Relaxed structures: amorphous SiO2/HfO2 with an oxide layer of 50% Ce and 50% La

Each slab has the added oxide between SiO2 below and HfO2 above. Learned potentials melted, quenched and relaxed it. DFT then relaxed only its middle, for up to 12 steps.

A slab (Ce4Hf24La4O110Si24), relaxed in r2SCAN:
166
Lattice="10.5 0 0 0 10.5 0 0 0 29" pbc="T T F"
O 7.79 6.24 5.033
O 10.41 6.859 5.023
O 4.939 6.402 5.085
O 6.233 4.165 5.258
O 9.533 4.225 5.363
O 2.525 7.428 5.408
O 0.733 9.463 5.394
O 2.498 0.951 5.573
Si 6.339 5.727 5.588
Si 9.263 5.832 5.615
O 10.414 1.648 5.679
O 7.831 2.153 5.655
Si 0.988 7.881 5.743
O 5.089 1.95 5.817
Si 1.001 0.464 6.021
Si 6.422 2.822 6.125
Si 9.294 2.764 6.089
Si 3.802 6.824 6.2
Si 3.625 1.691 6.484
O 2.949 3.075 6.971
O 3.467 5.588 7.233
O 6.349 5.993 7.195
O 9.305 6.053 7.24
O 4.55 7.909 7.165
O 0.857 7.606 7.346
O 0.977 0.293 7.627
O 1.061 4.887 7.582
O 3.947 0.714 7.718
O 9.174 3.035 7.712
O 6.599 3.22 7.712
O 7.126 8.416 7.67
Si 2.572 4.368 7.845
Si 5.906 7.375 7.9
Si 0.24 6.236 7.975
O 9.079 9.995 8.358
O 6.504 0.295 8.463
Si 7.905 3.385 8.69
Si 7.565 9.588 8.689
Si 0.096 0.166 8.947
Si 4.955 0.354 8.868
O 7.716 4.897 9.266
O 2.299 3.765 9.387
O 4.576 9.385 9.416
O 10.492 6.547 9.526
O 5.909 6.83 9.495
O 0.308 1.653 9.698
O 7.94 2.307 9.89
O 4.682 1.475 10.004
O 0.822 9.707 10.062
Si 0.992 3.084 10.223
O 10.205 4.099 10.265
O 7.363 9.244 10.28
Si 6.869 5.71 10.48
Si 9.868 5.63 10.698
O 5.998 4.403 11.067
O 8.375 6.073 11.209
Ce 5.078 8.46 11.2
O 2.87 8.322 11.338
Si 1.853 9.562 11.346
La 7.943 0.826 11.509
Si 4.271 1.117 11.523
O 2.758 0.455 11.623
O 1.532 2.99 11.748
O 6.182 6.745 11.871
O 0.292 5.97 11.992
O 5.369 0.046 12.056
O 4.436 2.577 12.258
Si 5.883 3.488 12.412
O 0.858 9.482 12.634
O 7.026 2.456 12.754
Ce 3.146 4.694 12.91
O 9.275 1.061 13.579
O 5.434 4.47 13.62
Si 0.02 5.79 13.58
O 9.032 8.692 13.632
Ce 7.402 7.205 13.748
La 0.907 2.093 13.852
Si 0.122 8.749 13.894
O 8.999 5.411 13.972
O 1.01 4.622 14.054
O 3.274 6.223 14.073
O 0.573 7.202 14.214
O 5.984 8.526 14.464
O 3.048 3.421 14.645
Hf 8.18 1.434 15.201
O 0.688 9.588 15.164
O 7.355 3.216 15.348
O 9.841 2.887 15.473
O 6.316 0.734 15.566
O 3.342 9.9 15.627
La 5.09 3.254 15.822
O 7.738 6.627 15.786
Hf 8.512 4.7 16.014
La 2.191 5.635 16.084
Hf 5.257 9.602 16.082
O 1.511 1.226 16.238
Si 1.841 10.122 16.2
O 10.333 5.604 16.514
O 9.027 0.786 17.005
O 4.036 5.002 17.203
Hf 0.034 2.215 17.25
O 6.718 4.967 17.314
O 5.273 7.977 17.297
O 7.752 8.926 17.646
O 1.622 9.441 17.638
Hf 7.131 6.962 17.691
O 9.071 3.747 17.826
O 1.331 3.742 17.867
O 5.04 10.329 18.097
O 5.187 2.817 18.154
Hf 10.369 5.526 18.508
O 8.748 6.503 18.756
O 1.36 6.828 18.767
Hf 5.087 4.769 18.875
Hf 8.518 10.199 18.851
O 10.395 1.806 19.228
O 7.547 1.423 19.272
O 5.766 6.655 19.311
Hf 5.141 8.596 19.329
Hf 1.454 8.651 19.44
O 2.995 1.439 19.573
Ce 5.144 1.399 19.619
Hf 1.781 2.925 19.683
Hf 8.504 3.091 19.66
O 10.177 9.473 19.893
O 6.788 4.049 20.049
O 3.364 4.238 20.016
O 3.332 9.138 20.028
O 10.325 4.243 20.125
O 6.718 9.609 20.063
O 1.546 2.922 21.726
O 5.043 2.921 21.726
O 8.544 2.921 21.727
O 1.542 8.171 21.727
O 5.045 8.171 21.729
O 8.544 8.172 21.729
O 1.546 0.197 21.922
O 5.047 0.196 21.921
O 8.544 0.195 21.926
O 1.548 5.447 21.919
O 5.044 5.446 21.922
O 8.545 5.445 21.925
Hf 3.295 4.332 22.211
Hf 6.794 4.333 22.21
Hf 10.296 4.333 22.21
Hf 3.295 9.583 22.211
Hf 6.795 9.582 22.215
Hf 10.295 9.582 22.213
Hf 1.546 1.669 23.309
Hf 5.046 1.667 23.309
Hf 8.545 1.668 23.311
Hf 1.547 6.917 23.309
Hf 5.045 6.917 23.311
Hf 8.546 6.917 23.311
O 3.296 0.52 23.735
O 6.794 0.52 23.74
O 10.296 0.52 23.736
O 3.295 2.961 23.682
O 6.791 2.959 23.681
O 10.296 2.959 23.68
O 3.296 5.77 23.738
O 6.793 5.771 23.735
O 10.298 5.767 23.735
O 3.291 8.211 23.681
O 6.794 8.21 23.686
O 10.295 8.207 23.684

A slab (Ce4Hf24La4O110Si24), relaxed in r2SCAN:
166
Lattice="10.5 0 0 0 10.5 0 0 0 29" pbc="T T F"
O 7.074 5.351 5.102
O 8.519 3.264 5.173
O 4.987 6.878 5.262
O 9.658 9.838 5.293
O 0.181 1.954 5.441
O 5.812 2.971 5.54
O 0.359 4.674 5.454
O 2.232 6.563 5.532
O 10.15 7.222 5.465
O 7.643 7.976 5.543
O 3.707 4.437 5.577
Si 7.146 3.866 5.77
Si 6.57 6.749 5.752
Si 9.993 3.36 5.864
Si 3.713 6.039 5.925
Si 0.732 6.16 6.033
Si 9.18 8.419 5.969
Si 0.029 0.477 6.093
O 3.584 1.677 6.185
Si 4.358 3.107 6.274
O 1.559 10.446 6.301
Si 2.772 0.63 7.144
O 6.54 6.491 7.341
O 7.267 3.893 7.395
O 9.779 0.637 7.537
O 9.819 3.483 7.476
O 3.912 6.239 7.529
O 9.44 8.628 7.588
O 0.684 6.24 7.663
O 3.672 9.899 7.745
O 4.418 3.445 7.844
O 2.139 1.494 8.372
Si 8.556 4.02 8.35
Si 5.299 6.483 8.352
Si 9.726 9.904 8.614
O 8.817 5.601 8.673
Si 10.268 6.25 9.021
O 5.467 5.171 9.346
O 8.275 10.017 9.262
Si 4.788 3.737 9.371
Si 4.076 10.075 9.409
O 5.219 7.553 9.546
O 5.683 10.33 9.467
O 8.384 3.166 9.696
O 0.394 9.823 9.728
O 9.789 7.594 9.786
Si 2.47 2.043 9.852
O 3.354 3.417 10.092
O 0.679 5.48 10.123
O 3.523 0.876 10.274
O 5.817 2.83 10.284
O 3.428 8.918 10.33
Si 7.075 10.223 10.265
O 1.084 2.252 10.66
Si 7.372 2.672 10.837
Si 4.141 7.534 10.841
Si 0.043 8.615 10.797
O 3.124 6.254 10.881
O 7.552 1.066 11.086
O 6.952 9.002 11.312
Si 1.54 6.163 11.362
O 1.235 7.772 11.39
O 9.476 9.123 11.912
O 8.315 6.732 12.123
Si 1.016 2.032 12.283
O 7.559 3.304 12.277
O 4.723 7.728 12.338
Si 8.095 8.296 12.268
O 0.911 0.442 12.537
O 1.088 5.427 12.711
O 2.466 2.548 12.85
Ce 4.8 2.756 12.797
O 5.69 0.774 12.963
O 4.971 4.653 12.994
O 10.325 2.773 13.122
La 8.999 5.072 13.405
O 7.609 8.861 13.72
Ce 5.113 9.442 13.7
O 1.736 8.248 13.813
La 8.275 1.019 13.875
Hf 1.414 10.08 14.241
O 3.298 0.148 14.662
La 1.824 3.841 14.764
O 6.732 2.451 14.852
La 4.983 6.048 14.944
O 7.36 6.369 14.958
O 10.274 0.464 15.147
O 4.162 2.981 15.063
O 2.742 5.893 15.136
Hf 1.156 7.133 15.349
O 10.469 5.375 15.387
O 9.845 8.224 15.397
O 4.726 8.492 15.428
O 7.042 10.124 15.621
Hf 7.993 8.092 15.712
Si 5.55 2.808 15.868
O 1.666 9.181 16.279
O 5.808 4.229 16.581
Ce 3.582 10.177 16.89
O 5.404 1.686 17.114
O 1.315 3.628 17.078
O 1.311 6.61 17.328
O 5.612 6.702 17.317
Ce 10.461 10.477 17.316
O 1.904 1.064 17.4
O 8.672 1.391 17.36
O 8.681 4.056 17.417
O 8.685 6.623 17.385
Hf 6.999 0.227 17.563
Hf 10.463 5.023 17.571
O 8.305 9.167 17.714
Hf 7.069 5.297 17.771
O 5.576 9.479 18.175
O 3.233 8.761 18.483
Hf 1.791 2.562 18.843
O 3.47 3.704 18.849
Hf 5.045 7.676 18.922
O 0.156 8.866 18.891
Hf 8.758 2.639 18.973
Hf 1.755 7.55 18.998
Hf 8.941 7.743 19.03
Hf 5.048 2.635 19.072
O 6.814 3.825 19.136
O 0.018 3.721 19.198
O 10.428 1.212 19.345
O 3.575 1.215 19.437
O 6.99 1.216 19.412
O 10.419 6.349 19.432
O 7.015 6.7 19.436
O 3.467 6.485 19.492
O 1.72 2.383 21.091
O 5.225 2.38 21.09
O 8.722 2.383 21.094
O 1.719 7.634 21.092
O 5.224 7.63 21.088
O 8.725 7.631 21.088
O 1.723 5.104 21.287
O 5.223 5.103 21.281
O 8.724 5.103 21.289
O 1.722 10.355 21.29
O 5.224 10.352 21.284
O 8.722 10.354 21.284
Hf 3.474 0.967 21.573
Hf 6.973 0.969 21.575
Hf 10.471 0.97 21.576
Hf 3.473 6.218 21.572
Hf 6.974 6.217 21.57
Hf 10.474 6.219 21.576
Hf 1.723 3.631 22.676
Hf 5.223 3.632 22.674
Hf 8.722 3.632 22.68
Hf 1.722 8.882 22.677
Hf 5.223 8.88 22.674
Hf 8.722 8.881 22.674
O 3.472 2.335 23.045
O 6.973 2.337 23.05
O 3.475 7.584 23.046
O 6.974 7.586 23.044
O 10.473 2.337 23.051
O 3.474 4.777 23.099
O 6.969 4.78 23.101
O 10.473 4.78 23.104
O 10.471 7.587 23.051
O 3.474 10.027 23.1
O 6.972 10.028 23.101
O 10.47 10.029 23.102

A slab (Ce4Hf24La4O110Si24), relaxed in r2SCAN:
166
Lattice="10.5 0 0 0 10.5 0 0 0 29" pbc="T T F"
O 1.726 0.815 5.012
O 8.563 4.352 5.066
O 8.873 7.211 5.145
O 9.904 9.843 5.133
O 4.494 1.259 5.211
O 7.326 1.817 5.336
O 9.898 2.016 5.37
O 2.766 3.223 5.393
O 5.592 3.574 5.617
Si 0.227 0.651 5.674
Si 2.967 1.622 5.704
Si 8.208 5.837 5.721
O 6.58 5.995 5.674
Si 8.563 2.838 5.751
Si 5.797 2.002 5.879
O 1.761 5.754 5.898
Si 9.53 8.482 5.961
Si 2.728 4.519 6.347
Si 5.654 4.928 6.482
O 0.451 7.987 6.515
O 4.114 5.325 6.608
Si 1.43 6.865 7.049
O 8.553 8.902 7.174
O 0.432 0.506 7.29
O 2.876 1.287 7.298
O 8.64 5.703 7.292
O 5.712 1.647 7.45
O 8.455 3.114 7.365
O 2.737 7.598 7.679
O 2.188 3.916 7.762
O 6.353 4.644 7.929
Si 7.969 4.474 8.139
Si 1.719 0.686 8.273
O 0.811 6.047 8.301
O 6.681 10.021 8.592
Si 6.412 1.078 8.743
Si 8.082 9.222 8.671
O 1.965 9.737 8.888
Si 1.52 4.76 8.998
Si 2.955 8.479 8.99
O 7.798 1.75 9.264
O 4.403 9.069 9.32
O 1.633 1.588 9.563
O 7.589 7.946 9.572
O 9.104 10.091 9.631
O 8.273 4.39 9.708
O 0.462 3.851 9.78
O 5.427 1.307 10.019
O 2.63 5.278 10.074
Si 8.711 0.984 10.39
O 2.504 7.847 10.429
Si 0.887 2.534 10.653
O 9.971 1.762 10.985
O 6.695 5.921 10.959
Si 7.17 7.473 11.091
Si 7.561 4.568 11.183
Si 2.413 6.429 11.236
Ce 4.13 9.942 11.295
Si 6.19 1.768 11.438
O 6.393 3.371 11.398
O 7.578 0.907 11.605
O 1.921 2.807 11.808
O 5.712 8.059 11.824
O 1.15 6.266 12.145
O 8.325 7.753 12.114
O 3.765 6.276 12.158
O 5.005 1.315 12.411
O 8.524 4.543 12.441
La 3.877 3.638 12.82
O 3.102 9.56 12.845
Si 4.99 7.031 12.979
La 9.797 6.659 13.5
O 5.753 5.823 13.68
O 4.473 7.943 14.222
O 5.531 3.101 14.441
O 2.701 2.659 14.464
O 1.601 0.061 14.631
La 8.271 3.509 14.795
O 9.455 5.161 15.04
Hf 3.359 9.515 14.997
Si 1.716 1.623 15.194
O 9.809 8.571 15.182
O 0.129 1.895 15.452
O 5.034 0.018 15.635
La 5.257 6.287 16.055
Ce 10.114 10.217 16.059
O 7.58 0.694 16.213
Ce 4.721 2.676 16.225
O 6.742 8.492 16.243
O 2.689 8.326 16.314
O 6.89 4.51 16.435
Si 6.397 10.065 16.399
O 2.666 1.242 16.491
O 3.648 4.541 16.46
O 8.875 2.872 18.073
O 8.952 6.226 18.107
O 3.789 6.521 18.124
O 1.022 9.975 18.054
O 8.949 9.973 18.114
O 6.239 10.166 18.076
O 6.299 2.697 18.185
O 1.275 6.33 18.213
O 6.356 6.313 18.244
O 3.731 2.772 18.284
O 1.252 2.95 18.259
Ce 7.796 8.02 18.334
O 3.597 9.912 18.329
Hf 7.684 4.579 18.377
Hf 2.579 4.659 18.356
Hf 2.517 8.127 18.41
Hf 7.768 1.213 18.533
Hf 2.485 1.129 18.583
Hf 10.357 2.935 19.705
Hf 10.398 6.292 19.695
Hf 10.357 9.882 19.749
Hf 5.1 2.862 19.817
Hf 5.048 6.422 19.787
Hf 5.014 9.898 19.8
O 9.233 1.162 19.95
O 9.226 4.597 19.925
O 3.963 4.662 19.869
O 9.297 8.092 19.906
O 3.939 8.129 20.011
O 3.955 1.139 20.107
O 6.515 4.557 20.139
O 1.276 8.215 20.115
O 6.467 8.201 20.143
O 1.231 1.077 20.193
O 6.533 1.106 20.206
O 1.274 4.649 20.185
O 0.125 2.881 21.857
O 5.375 2.881 21.863
O 0.123 6.383 21.859
O 5.373 6.384 21.864
O 0.123 9.881 21.858
O 5.372 9.882 21.864
O 2.654 2.882 22.057
O 7.902 2.883 22.061
O 2.652 6.382 22.058
O 7.9 6.385 22.062
O 2.651 9.883 22.058
O 7.9 9.883 22.061
Hf 1.54 1.133 22.341
Hf 6.789 1.133 22.349
Hf 1.541 4.631 22.342
Hf 6.791 4.633 22.348
Hf 1.539 8.132 22.342
Hf 6.787 8.134 22.351
Hf 4.126 2.881 23.448
Hf 9.378 2.882 23.445
Hf 4.123 6.381 23.448
Hf 9.376 6.383 23.445
Hf 4.123 9.882 23.448
Hf 9.376 9.882 23.445
O 0.171 1.133 23.813
O 5.42 1.132 23.821
O 0.172 4.63 23.813
O 5.42 4.632 23.818
O 0.171 8.133 23.816
O 5.419 8.132 23.823
O 2.978 1.133 23.871
O 8.231 1.133 23.874
O 2.98 4.632 23.872
O 8.232 4.635 23.873
O 2.978 8.132 23.87
O 8.231 8.134 23.874

A slab (Ce4Hf24La4O110Si24), relaxed in r2SCAN:
166
Lattice="10.5 0 0 0 10.5 0 0 0 29" pbc="T T F"
O 9.453 1.031 5.016
O 2.692 1.472 5.028
O 0.976 9.902 5.008
O 9.105 8.671 5.215
O 3.424 9.337 5.201
O 3.265 4.152 5.251
O 4.354 6.725 5.274
O 8.498 3.562 5.397
Si 9.963 10.041 5.527
O 0.69 3.065 5.646
Si 2.359 10.477 5.623
O 5.934 4.643 5.686
O 8.193 6.123 5.741
Si 9.647 2.476 5.811
Si 2.338 2.895 5.778
Si 4.397 5.188 5.889
Si 4.208 8.184 6.021
Si 7.524 4.675 6.126
Si 8.807 7.499 6.348
O 5.645 8.907 6.3
O 9.979 10.101 7.149
O 10.143 7.243 7.211
O 2.252 0.192 7.255
O 2.799 2.696 7.335
O 9.347 2.107 7.374
O 3.351 7.867 7.374
O 7.481 0.161 7.501
O 3.961 5.355 7.457
O 7.769 8.031 7.455
Si 6.704 9.219 7.484
O 7.533 4.379 7.712
Si 9.003 0.622 7.931
Si 2.952 1.328 8.2
Si 3.072 6.487 8.21
O 1.5 6.109 8.343
O 4.458 0.77 8.463
Si 0.07 6.749 8.656
O 5.851 9.043 8.827
Si 7.11 4.323 9.26
O 9.72 5.532 9.28
O 8.961 0.768 9.53
O 2.216 1.519 9.62
O 5.736 3.497 9.588
O 10.496 7.994 9.647
Si 5.162 10.28 9.598
O 3.642 6.848 9.688
O 6.858 5.828 9.854
O 8.308 3.617 10.112
O 0.531 3.409 10.222
O 6.375 0.49 10.4
O 3.186 3.886 10.364
Si 9.733 4.338 10.362
O 4.021 9.519 10.508
Si 1.967 2.797 10.569
Si 7.975 0.331 10.798
O 8.37 9.222 10.841
Si 4.74 3.68 10.855
Si 3.935 7.904 10.898
Si 9.905 8.714 10.969
Si 6.284 6.182 11.331
O 5.45 7.54 11.424
O 0.483 9.806 11.396
O 5.285 4.939 11.752
O 4.666 2.414 11.87
O 9.807 4.956 11.868
O 2.053 2.345 12.138
O 2.855 7.74 12.067
O 8.281 1.064 12.167
O 9.831 7.579 12.155
O 7.494 6.213 12.411
Si 9.101 6.21 12.636
Si 3.475 2.251 12.998
Ce 1.822 9.691 13.052
O 3.511 0.785 13.668
La 2.063 5.783 13.987
O 3.588 3.391 14.125
O 9.545 6.145 14.163
O 0.225 10.284 14.162
La 8.807 1.216 14.424
O 1.801 8.04 14.414
O 7.945 3.632 14.744
O 4.098 6.045 14.797
Ce 5.783 4.585 15.067
La 9.833 8.332 15.344
O 8.281 9.84 15.322
La 3.993 8.162 15.815
O 0.214 2.992 15.933
Ce 9.42 4.593 15.87
Ce 4.104 1.194 15.962
O 5.785 2.667 16.027
O 0.916 6.082 16
O 6.862 6.088 15.972
O 5.393 10.017 16.045
O 2.556 10.029 16.234
O 0.169 8.261 17.637
O 5.33 4.638 17.699
O 5.361 7.963 17.738
O 0.183 0.995 17.783
O 7.792 1.137 17.798
O 2.74 1.512 17.753
O 7.902 4.472 17.798
O 2.504 4.579 17.812
O 2.703 7.908 17.819
O 7.879 8.101 17.801
O 10.492 4.638 17.911
O 5.298 1.129 17.957
Hf 1.126 2.876 18.006
Hf 1.266 6.323 18.034
Hf 6.498 9.837 17.953
Hf 1.389 9.896 18.012
Hf 6.465 2.838 18.146
Hf 6.576 6.318 18.067
Hf 9.16 1.039 19.312
Hf 3.85 4.607 19.322
Hf 9.189 8.174 19.34
Hf 3.889 1.172 19.427
Hf 9.135 4.594 19.435
Hf 3.992 8.007 19.395
O 10.243 2.802 19.515
O 10.28 6.445 19.484
O 5.037 9.778 19.451
O 5.026 2.923 19.607
O 5.07 6.299 19.579
O 10.31 9.835 19.585
O 2.513 9.941 19.69
O 7.736 9.86 19.747
O 2.453 2.862 19.822
O 7.728 2.866 19.815
O 2.51 6.318 19.805
O 7.757 6.286 19.766
O 3.624 1.105 21.471
O 8.874 1.104 21.472
O 3.623 4.598 21.469
O 8.873 4.601 21.473
O 3.622 8.104 21.466
O 8.871 8.102 21.471
O 1.096 1.107 21.667
O 6.346 1.099 21.66
O 1.094 4.603 21.665
O 6.345 4.596 21.665
O 1.094 8.104 21.666
O 6.344 8.098 21.663
Hf 7.463 2.849 21.953
Hf 2.213 2.855 21.955
Hf 7.459 6.348 21.954
Hf 2.208 6.352 21.95
Hf 7.461 9.85 21.953
Hf 2.21 9.855 21.953
Hf 4.878 1.098 23.054
Hf 10.126 1.104 23.058
Hf 4.875 4.596 23.054
Hf 10.126 4.601 23.057
Hf 4.872 8.098 23.051
Hf 10.123 8.101 23.056
O 3.582 2.853 23.43
O 8.832 2.852 23.43
O 3.578 6.353 23.422
O 8.828 6.355 23.429
O 3.58 9.85 23.426
O 8.829 9.852 23.428
O 6.025 2.845 23.479
O 0.774 2.855 23.483
O 6.019 6.346 23.478
O 0.77 6.351 23.479
O 6.022 9.848 23.476
O 0.771 9.854 23.478

A slab (Ce4Hf24La4O110Si24), relaxed in r2SCAN:
166
Lattice="10.5 0 0 0 10.5 0 0 0 30" pbc="T T F"
O 9.097 1.572 5.428
O 8.231 4.339 5.516
O 7.171 6.848 5.518
O 8.261 9.441 5.573
O 0.413 10.182 5.817
Si 9.341 0.075 6.079
Si 8.939 3.014 6.22
O 5.529 4.785 6.188
Si 7.1 5.345 6.198
Si 7.196 8.347 6.206
O 5.653 8.899 6.223
O 3.192 10.084 6.169
O 5.599 0.946 6.402
O 2.897 3.779 6.641
O 10.487 3.394 6.73
Si 4.717 10.113 6.789
Si 1.708 10.411 6.801
O 1.726 1.472 7.239
O 7.702 2.66 7.243
Si 4.393 4.19 7.247
Si 1.526 3.075 7.304
Si 6.295 1.896 7.54
O 9.164 0.213 7.696
O 7.702 8.119 7.735
O 7.541 5.536 7.758
O 5.116 2.912 7.942
O 1.435 9.415 8.057
O 4.487 10.1 8.398
O 4.138 5.215 8.479
O 6.744 0.899 8.732
Si 7.386 6.855 8.701
O 1.603 3.578 8.838
Si 8.28 0.438 9.017
O 5.848 6.997 9.2
O 0.204 5.654 9.581
O 8.948 1.755 9.677
Si 4.976 5.763 9.749
Si 1.336 9.317 9.694
O 8.434 6.88 9.904
O 0.362 8.102 10.041
Si 4.325 9.971 9.979
Si 0.958 4.344 10.087
O 8.107 9.773 10.134
O 2.89 9.222 10.295
O 5.968 4.636 10.362
O 0.686 0.078 10.508
Si 9.961 6.817 10.464
O 4.322 0.964 10.612
O 5.526 9.17 10.761
O 10.434 3.441 10.929
O 4.03 6.375 10.877
Si 9.166 2.478 11.073
O 2.13 4.635 11.175
Si 6.985 9.685 11.334
O 7.887 3.287 11.652
O 6.662 0.697 11.847
Si 6.405 4.032 11.802
Si 2.9 5.898 11.924
Si 5.142 1.259 12.017
O 9.878 6.463 12.023
Si 0.287 0.261 12.102
O 9.644 1.432 12.213
O 5.28 2.876 12.166
O 2.004 7.163 12.305
O 7.594 8.835 12.555
O 10.143 9.4 12.707
O 1.59 0.633 12.951
O 6.594 5.039 13.004
O 4.27 0.606 13.177
O 3.459 5.16 13.235
Ce 3.095 9.074 13.277
La 2.472 2.939 13.414
Si 8.779 9.25 13.639
O 4.613 8.034 13.77
O 0.581 4.342 13.962
Ce 0.267 6.426 14.019
O 8.45 0.121 14.39
La 8.446 3.634 14.386
O 9.11 8.094 14.721
La 5.128 5.843 14.802
O 1.973 7.876 14.82
O 3.898 3.047 15.064
O 8.986 5.607 15.238
O 6.344 3.877 15.431
O 6.03 1.349 15.846
Si 5.254 2.762 15.929
O 9.129 2.443 16.237
Ce 7.983 0.605 16.474
O 6.559 6.346 16.71
Ce 8.506 7.017 16.812
Hf 2.102 7.693 16.798
O 0.535 6.519 16.866
O 3.939 6.714 17.058
O 1.239 9.447 17.088
O 6.946 9.403 17.128
O 4.814 3.029 17.467
La 0.062 2.8 18.097
O 9.535 0.575 18.41
O 9.167 5.087 18.447
Hf 5.458 6.416 18.494
O 7.052 1.102 18.747
O 9.655 7.98 18.698
O 1.614 1.037 18.85
O 1.513 4.581 18.812
O 7.04 7.695 18.889
O 1.753 7.771 18.923
Hf 6.026 9.696 18.917
Hf 0.553 9.764 18.928
O 6.418 4.562 19.021
Hf 0.295 6.198 19.093
Hf 5.662 2.6 19.184
O 4.567 8.335 19.233
O 4.601 0.616 19.386
O 4.038 5.94 19.942
O 9.317 2.81 20.042
Hf 8.47 0.995 20.296
Hf 2.878 1.135 20.343
O 4.061 2.936 20.288
Hf 8.081 4.61 20.272
Hf 2.72 4.43 20.403
Hf 3.055 7.756 20.411
Hf 8.389 7.933 20.424
O 9.591 9.752 20.588
O 9.507 6.218 20.67
O 2.04 9.685 20.695
O 6.987 9.717 20.707
O 1.646 2.726 20.91
O 6.948 2.709 20.855
O 1.659 6.222 20.888
O 6.985 6.272 20.933
O 2.883 0.979 22.494
O 8.135 0.986 22.501
O 2.885 4.483 22.495
O 8.135 4.477 22.501
O 2.885 7.981 22.499
O 8.134 7.981 22.5
O 0.356 0.98 22.689
O 5.607 0.982 22.69
O 0.357 4.482 22.692
O 5.607 4.48 22.693
O 0.356 7.981 22.693
O 5.608 7.98 22.694
Hf 1.471 2.731 22.976
Hf 6.725 2.731 22.986
Hf 1.473 6.232 22.982
Hf 6.722 6.23 22.983
Hf 1.472 9.731 22.98
Hf 6.722 9.732 22.981
Hf 4.135 0.979 24.079
Hf 9.388 0.981 24.084
Hf 4.135 4.479 24.082
Hf 9.388 4.48 24.085
Hf 4.136 7.979 24.083
Hf 9.387 7.98 24.084
O 2.841 2.732 24.449
O 0.036 2.73 24.505
O 5.283 2.728 24.508
O 8.092 2.734 24.463
O 0.034 6.231 24.507
O 2.841 6.231 24.456
O 5.283 6.229 24.508
O 8.092 6.232 24.456
O 0.034 9.731 24.508
O 2.841 9.735 24.454
O 5.282 9.73 24.505
O 8.092 9.734 24.454
